Relaxed structures: P4/nmm LaOF(100) on F-43m BP(110)

2 cells of LaOF(100) on 3 of BP(110), with [001] along [1-1-2]; the film is strained by −3.4% and −4.4% in the plane and +3.7% along its normal. The learned potential PET-MAD placed the film on the substrate, for up to three pairs of terminations. DFT then relaxed up to 6 Å on each side of the interface, with the rest of the substrate held and the rest of the film rigid, and the same atoms of each slab alone.

The interface (42 B, 18 F, 18 La, 18 O and 42 P atoms), relaxed in r2SCAN+rVV10:
138
Lattice="3.201 4.527 0 -6.4021 4.527 0 0 0 56" pbc="T T F"
P 0 1.087 7.577
P -3.201 5.614 7.577
P 0 5.614 7.577
B -1.599 2.029 8.048
B -4.801 6.556 8.048
B -1.599 6.556 8.048
B 0 0.004 9.296
P -4.801 3.427 9.319
P -1.6 3.427 9.319
P 1.601 3.427 9.319
B -3.201 4.531 9.296
B 0 4.531 9.296
P 0.001 1.128 10.916
B -1.599 2.262 10.929
P -3.2 5.655 10.916
P 0.001 5.655 10.916
B -4.801 6.789 10.929
B -1.6 6.789 10.929
B 0 0 12.523
P -4.802 3.395 12.523
P -1.601 3.395 12.523
P 1.601 3.395 12.523
B -3.201 4.527 12.523
B 0 4.527 12.523
P 0 1.132 14.123
B -1.6 2.264 14.123
B 1.6 2.263 14.123
P -3.201 5.659 14.123
P 0 5.659 14.123
B -1.601 6.79 14.123
B 0 0 15.724
P -4.802 3.395 15.724
P -1.601 3.395 15.724
P 1.601 3.395 15.724
B -3.201 4.527 15.724
B 0 4.527 15.724
P 0 1.132 17.324
B -1.6 2.264 17.324
B 1.6 2.263 17.324
P -3.201 5.659 17.324
P 0 5.659 17.324
B -1.601 6.79 17.324
B 0 0 18.925
P -4.802 3.395 18.925
P -1.601 3.395 18.925
P 1.601 3.395 18.925
B -3.201 4.527 18.925
B 0 4.527 18.925
P 0 1.132 20.525
B -1.6 2.264 20.525
B 1.6 2.263 20.525
P -3.201 5.659 20.525
P 0 5.659 20.525
B -1.601 6.79 20.525
B 0 0 22.126
P -4.802 3.395 22.126
P -1.601 3.395 22.126
P 1.601 3.395 22.126
B -3.201 4.527 22.126
B 0 4.527 22.126
P 0 1.133 23.729
B -1.6 2.265 23.727
B 1.601 2.264 23.731
P -3.2 5.661 23.728
P 0 5.66 23.727
B -1.6 6.792 23.728
P -1.601 3.39 25.335
P 1.598 3.392 25.341
B -3.201 4.523 25.323
B -0.001 4.519 25.32
P -1.598 7.918 25.338
B -3.199 9.044 25.324
P 0.001 1.14 26.95
B -1.599 2.246 26.93
P -3.204 5.694 26.937
P 0.002 5.677 26.936
B -1.597 6.785 26.941
B 1.596 2.265 26.951
B -3.21 4.29 28.192
B 0.013 4.29 28.225
B -3.199 8.778 28.223
P -1.599 3.341 28.621
P 1.593 3.321 28.707
P -1.586 7.84 28.678
O -0.066 3.649 31.612
O -3.235 5.858 31.565
F -1.597 1.364 31.695
La 0.88 1.551 31.676
F -4.864 3.687 31.765
La -2.355 3.752 31.752
La -2.538 6.901 33.649
F -0.03 0.272 33.738
F -3.226 2.517 33.744
O 1.529 2.454 33.667
La 0.672 4.641 33.651
O -1.678 4.726 33.714
F -1.641 1.381 35.817
La 0.868 1.527 35.825
F -4.838 3.637 35.804
O 0.008 3.693 35.801
La -2.329 3.796 35.836
O -3.206 5.965 35.805
F -0.017 0.277 37.917
F -3.218 2.54 37.917
O 1.545 2.488 37.916
La 0.674 4.644 37.916
O -1.656 4.752 37.916
La -2.527 6.907 37.916
F -1.641 1.382 40.022
La 0.869 1.542 40.021
F -4.842 3.645 40.022
O -0.003 3.697 40.02
La -2.332 3.805 40.021
O -3.203 5.961 40.02
F -0.017 0.277 42.128
F -3.218 2.54 42.128
O 1.545 2.488 42.126
La 0.674 4.644 42.126
O -1.656 4.752 42.126
La -2.527 6.907 42.126
F -1.638 1.38 44.238
La 0.877 1.543 44.213
F -4.839 3.643 44.238
O 0.006 3.703 44.236
La -2.324 3.806 44.213
O -3.195 5.967 44.236
F -0.025 0.266 46.326
F -3.226 2.529 46.326
O 1.524 2.457 46.353
La 0.663 4.634 46.395
O -1.677 4.721 46.353
La -2.538 6.898 46.395
F -1.643 1.374 48.34
La 0.86 1.521 48.35
F -4.844 3.638 48.34
La -2.341 3.784 48.35
O -0.06 3.61 48.433
O -3.261 5.874 48.433

The strained slab of P4/nmm LaOF(100) alone (18 F, 18 La and 18 O atoms), relaxed in r2SCAN+rVV10:
54
Lattice="3.201 4.527 0 -6.4021 4.527 0 0 0 30.24" pbc="T T F"
O -0.076 3.579 6.721
O -3.278 5.842 6.721
F -1.652 1.35 6.779
La 0.847 1.489 6.822
F -4.853 3.615 6.78
La -2.354 3.753 6.822
La 0.653 4.61 8.745
La -2.548 6.873 8.745
F -0.039 0.237 8.823
O 1.512 2.43 8.798
F -3.24 2.501 8.823
O -1.689 4.693 8.798
F -1.651 1.352 10.908
La 0.858 1.504 10.931
F -4.852 3.615 10.908
O -0.01 3.672 10.906
La -2.344 3.768 10.931
O -3.212 5.936 10.906
F -0.031 0.248 13.018
F -3.232 2.512 13.018
O 1.531 2.459 13.016
La 0.66 4.615 13.016
O -1.67 4.723 13.016
La -2.542 6.879 13.016
F -1.656 1.353 15.123
La 0.855 1.513 15.122
F -4.857 3.616 15.123
O -0.017 3.669 15.121
La -2.346 3.777 15.122
O -3.218 5.932 15.121
F -0.031 0.248 17.228
F -3.232 2.512 17.228
O 1.531 2.459 17.227
La 0.66 4.615 17.227
O -1.67 4.723 17.227
La -2.542 6.879 17.227
F -1.652 1.351 19.339
La 0.863 1.514 19.314
F -4.853 3.615 19.339
O -0.009 3.675 19.336
La -2.338 3.777 19.314
O -3.21 5.938 19.336
F -0.039 0.237 21.427
F -3.24 2.5 21.427
O 1.509 2.429 21.454
La 0.649 4.606 21.495
O -1.692 4.692 21.454
La -2.552 6.869 21.495
F -1.657 1.345 23.44
F -4.858 3.609 23.44
La 0.846 1.492 23.45
O -0.074 3.582 23.534
La -2.356 3.756 23.45
O -3.275 5.845 23.534
